Relaxed structures: Fd-3m La2Zr2O7(110) on F-43m TaRuSb(110)

1 cell of La2Zr2O7(110) on 3 of TaRuSb(110), with [1-10] along [1-1-2]; the film is strained by −1.4% and −1.4% in the plane and +1.2% along its normal. The learned potential PET-MAD placed the film on the substrate, for up to three pairs of terminations. DFT then relaxed up to 6 Å on each side of the interface, with the rest of the substrate held and the rest of the film rigid, and the same atoms of each slab alone.

The interface (20 La, 70 O, 33 Ru, 33 Sb, 33 Ta and 20 Zr atoms), relaxed in r2SCAN+rVV10:
209
Lattice="4.342 6.1405 0 -8.684 6.1405 0 0 0 57.6" pbc="T T F"
Sb 0.003 2.966 7.089
Sb -4.339 9.106 7.089
Sb 0.003 9.106 7.089
Ru -6.508 4.646 7.4
Ru -2.166 4.646 7.4
Ru 2.176 4.646 7.4
Ta -8.682 6.138 7.401
Ta -4.34 6.138 7.401
Ta 0.002 6.138 7.401
Ru 0 1.496 9.441
Ta -2.169 3.086 9.371
Ta 2.173 3.086 9.371
Ru -4.342 7.636 9.441
Ru 0 7.636 9.441
Ta -2.169 9.227 9.371
Sb -6.513 6.159 9.496
Sb -2.171 6.159 9.496
Sb 2.171 6.159 9.496
Sb 0 3.068 11.584
Ru -6.513 4.607 11.618
Ru -2.171 4.607 11.618
Ru 2.171 4.607 11.618
Ta -4.34 6.13 11.63
Ta 0.002 6.13 11.63
Sb -4.342 9.208 11.584
Sb 0 9.208 11.584
Ta -4.34 12.27 11.63
Ru 0 1.535 13.768
Ta -2.171 3.07 13.768
Ta 2.171 3.07 13.768
Sb -6.513 6.141 13.768
Sb -2.171 6.141 13.768
Sb 2.171 6.141 13.768
Ru -4.342 7.676 13.768
Ru 0 7.676 13.768
Ta -2.171 9.211 13.768
Ta 0 0 15.939
Sb -4.342 3.07 15.939
Sb 0 3.07 15.939
Ru -6.513 4.605 15.939
Ru -2.171 4.605 15.939
Ru 2.171 4.605 15.939
Ta -4.342 6.141 15.939
Ta 0 6.141 15.939
Sb -4.342 9.211 15.939
Ru 0 1.535 18.11
Ta -2.171 3.07 18.11
Ta 2.171 3.07 18.11
Sb -6.513 6.141 18.11
Sb -2.171 6.141 18.11
Sb 2.171 6.141 18.11
Ru -4.342 7.676 18.11
Ru 0 7.676 18.11
Ta -2.171 9.211 18.11
Ta 0 0 20.281
Sb -4.342 3.07 20.281
Sb 0 3.07 20.281
Ru -6.513 4.605 20.281
Ru -2.171 4.605 20.281
Ru 2.171 4.605 20.281
Ta -4.342 6.141 20.281
Ta 0 6.141 20.281
Sb -4.342 9.211 20.281
Ru 0 1.535 22.452
Ta -2.171 3.07 22.452
Ta 2.171 3.07 22.452
Sb -6.513 6.141 22.452
Sb -2.171 6.141 22.452
Sb 2.171 6.141 22.452
Ru -4.342 7.676 22.452
Ru 0 7.676 22.452
Ta -2.171 9.211 22.452
Ta 0.003 0.003 24.635
Sb -4.321 3.07 24.618
Sb -0.023 3.067 24.611
Ru -6.503 4.602 24.644
Ru -2.168 4.609 24.622
Ru 2.156 4.603 24.607
Ta -4.351 6.134 24.623
Ta -0.002 6.137 24.613
Sb -4.343 9.219 24.608
Sb 2.194 6.184 26.739
Ru -4.343 7.636 26.736
Ru -0.004 1.549 26.791
Ta 2.09 3.069 26.761
Sb -6.54 6.139 26.839
Sb -2.171 6.157 26.761
Ru 0.007 7.66 26.792
Ta -2.084 9.23 26.802
Ta -2.166 3.094 26.856
Sb -4.362 9.469 28.514
Ru 2.119 4.717 28.838
Ru -2.147 4.664 28.902
Ta -4.29 6.061 28.927
Ta -0.013 6.145 28.883
Ru -6.46 4.675 29.041
Ta -0.073 0.081 29.118
Sb 0.011 3.066 29.065
Sb 0.051 9.068 29.126
O -4.372 6.9 30.66
O -8.55 6.221 31.139
O -2.238 10.373 31.247
Zr -6.338 6.301 31.327
La -4.46 9.578 31.485
O -6.503 8.26 31.852
La -2.728 6.189 32.478
O 2.507 4.718 32.655
O -0.63 2.366 32.987
O -0.548 6.906 33.03
La -0.9 9.373 33.012
O -3.154 4.097 33.097
O -5.477 5.861 33.102
Zr 3.367 6.532 33.076
O -3.189 8.442 33.106
Zr 1.165 3.258 33.181
O -3.964 11.961 34.319
O 0.285 4.303 34.722
O 2.178 6.912 34.657
O -6.524 8.471 34.663
Zr 0.099 6.39 34.914
La -2.075 3.378 34.955
Zr -6.31 6.333 34.968
La -4.057 9.218 35.093
O -1.852 5.902 35.318
O -0.055 8.41 35.334
O -1.884 10.453 35.332
O -4.49 6.902 35.535
O -0.942 2.525 36.918
La 1.244 3.283 36.917
O -3.466 4.309 36.921
O 0.85 5.855 36.918
Zr -3.099 6.353 36.916
La 3.414 6.353 36.918
O -7.048 6.85 36.917
O -2.725 8.395 36.915
Zr -0.926 9.424 36.917
O -5.252 10.182 36.918
O -1.835 5.847 38.519
O -4.36 6.862 38.521
O -0.034 8.404 38.523
O -1.821 10.445 38.52
La -2.012 3.283 38.847
Zr -6.354 6.353 38.846
Zr 0.158 6.356 38.847
La -4.182 9.423 38.846
O 0.356 4.307 39.175
O 2.153 6.862 39.173
O -6.548 8.404 39.172
O -4.007 11.986 39.173
O -0.554 2.255 40.774
Zr 1.245 3.283 40.776
O -3.081 4.041 40.776
O 3.047 4.309 40.779
O -5.663 5.855 40.776
La -3.099 6.353 40.776
Zr 3.415 6.353 40.775
O -0.535 6.85 40.775
O -3.113 8.665 40.776
La -0.927 9.423 40.776
O 0.35 4.304 42.379
O 2.153 6.862 42.379
O -6.547 8.404 42.382
O -4.006 11.987 42.377
La -2.011 3.282 42.704
Zr -6.356 6.356 42.705
Zr 0.159 6.353 42.704
La -4.183 9.424 42.705
O -1.836 5.846 43.032
O -4.36 6.862 43.032
O -0.035 8.404 43.031
O -1.815 10.448 43.033
O -0.942 2.525 44.635
La 1.244 3.283 44.634
O -3.466 4.309 44.638
O 0.85 5.855 44.635
Zr -3.099 6.353 44.633
La 3.414 6.353 44.635
O -7.048 6.85 44.634
O -2.725 8.395 44.632
Zr -0.926 9.424 44.634
O -5.252 10.182 44.635
O -1.827 5.859 46.186
O -4.369 6.88 46.203
O -0.038 8.391 46.189
O -1.846 10.45 46.207
La -4.061 9.334 46.446
Zr -6.308 6.323 46.495
La -2.034 3.301 46.676
Zr 0.114 6.383 46.677
O 0.336 4.308 46.948
O 2.148 6.871 46.942
O -6.491 8.413 46.895
O -3.998 11.94 46.891
Zr 1.271 3.145 48.421
O -3.2 4.124 48.44
O -5.636 5.851 48.408
Zr 3.553 6.376 48.416
O -0.546 2.249 48.536
O -0.749 6.996 48.48
O -3.344 8.828 48.53
La -3.064 6.369 48.577
La -0.932 9.389 48.565
O 2.668 4.581 48.866
O -8.28 5.921 50.004
O -6.586 8.315 50.008
Zr -6.184 6.237 50.25
La -4.337 9.546 50.378
O -4.295 6.978 50.59
O -1.919 10.347 50.582

The strained slab of Fd-3m La2Zr2O7(110) alone (20 La, 70 O and 20 Zr atoms), relaxed in r2SCAN+rVV10:
110
Lattice="4.342 6.1405 0 -8.684 6.1405 0 0 0 33.6" pbc="T T F"
O -4.335 6.937 6.986
O -1.965 10.29 6.985
La -4.363 9.474 7.197
Zr -6.215 6.176 7.315
O -6.618 8.261 7.56
O -3.975 12 7.562
O 2.627 4.528 8.691
O -0.581 2.19 9.021
La -3.093 6.306 8.997
O -3.34 8.748 9.048
La -0.955 9.329 8.998
Zr 1.232 3.094 9.145
O -3.216 4.054 9.112
Zr 3.514 6.321 9.147
O -0.764 6.926 9.087
O -5.666 5.788 9.153
O 0.302 4.24 10.632
O 2.124 6.814 10.636
O -6.513 8.358 10.665
O -4.03 11.87 10.667
La -2.067 3.241 10.905
Zr 0.088 6.323 10.894
Zr -6.341 6.265 11.073
La -4.102 9.287 11.12
O -1.862 5.799 11.371
O -4.402 6.816 11.363
O -0.066 8.335 11.371
O -1.871 10.393 11.362
O -0.971 2.466 12.939
La 1.214 3.224 12.938
O -3.496 4.251 12.942
O 0.821 5.797 12.939
Zr -3.128 6.294 12.937
La 3.385 6.294 12.939
O -7.078 6.791 12.938
O -2.755 8.336 12.937
Zr -0.956 9.365 12.938
O -5.282 10.123 12.939
O -1.865 5.788 14.54
O -4.389 6.803 14.542
O -0.064 8.345 14.544
O -1.85 10.386 14.541
La -2.041 3.224 14.868
Zr -6.384 6.294 14.867
Zr 0.128 6.297 14.868
La -4.212 9.364 14.867
O 0.326 4.248 15.196
O 2.123 6.804 15.194
O -6.578 8.345 15.193
O -4.037 11.928 15.194
O -0.584 2.196 16.795
Zr 1.215 3.225 16.797
O -3.111 3.982 16.798
O -5.692 5.796 16.797
La -3.128 6.294 16.797
Zr 3.385 6.294 16.796
O -0.565 6.791 16.796
O -3.142 8.606 16.797
La -0.956 9.364 16.797
O -5.667 10.391 16.8
O 0.321 4.245 18.4
O 2.124 6.803 18.4
O -6.577 8.345 18.403
O -4.036 11.928 18.398
La -2.041 3.223 18.726
Zr -6.385 6.297 18.726
Zr 0.129 6.294 18.726
La -4.212 9.365 18.726
O -1.865 5.787 19.053
O -4.389 6.804 19.053
O -0.065 8.345 19.052
O -1.845 10.389 19.054
O -0.971 2.466 20.656
La 1.214 3.224 20.655
O -3.496 4.251 20.659
O 0.821 5.797 20.656
Zr -3.128 6.294 20.654
La 3.385 6.294 20.656
O -7.078 6.791 20.655
O -2.755 8.336 20.653
Zr -0.956 9.365 20.655
O -5.282 10.123 20.656
O -1.857 5.801 22.207
O -4.399 6.822 22.224
O -0.067 8.332 22.21
O -1.876 10.391 22.228
Zr -6.338 6.264 22.516
La -4.091 9.275 22.467
La -2.064 3.242 22.697
Zr 0.084 6.324 22.698
O -6.52 8.354 22.916
O -4.028 11.881 22.912
O 0.306 4.249 22.969
O 2.118 6.812 22.963
Zr 1.242 3.087 24.442
O -5.665 5.792 24.429
Zr 3.524 6.317 24.437
O -3.23 4.065 24.461
O -0.778 6.938 24.501
O -0.576 2.19 24.558
La -3.093 6.311 24.598
O -3.374 8.769 24.551
La -0.961 9.33 24.586
O 2.639 4.522 24.887
O -6.616 8.256 26.029
O -3.967 12.003 26.025
Zr -6.214 6.178 26.271
La -4.367 9.487 26.399
O -4.325 6.919 26.611
O -1.949 10.288 26.603
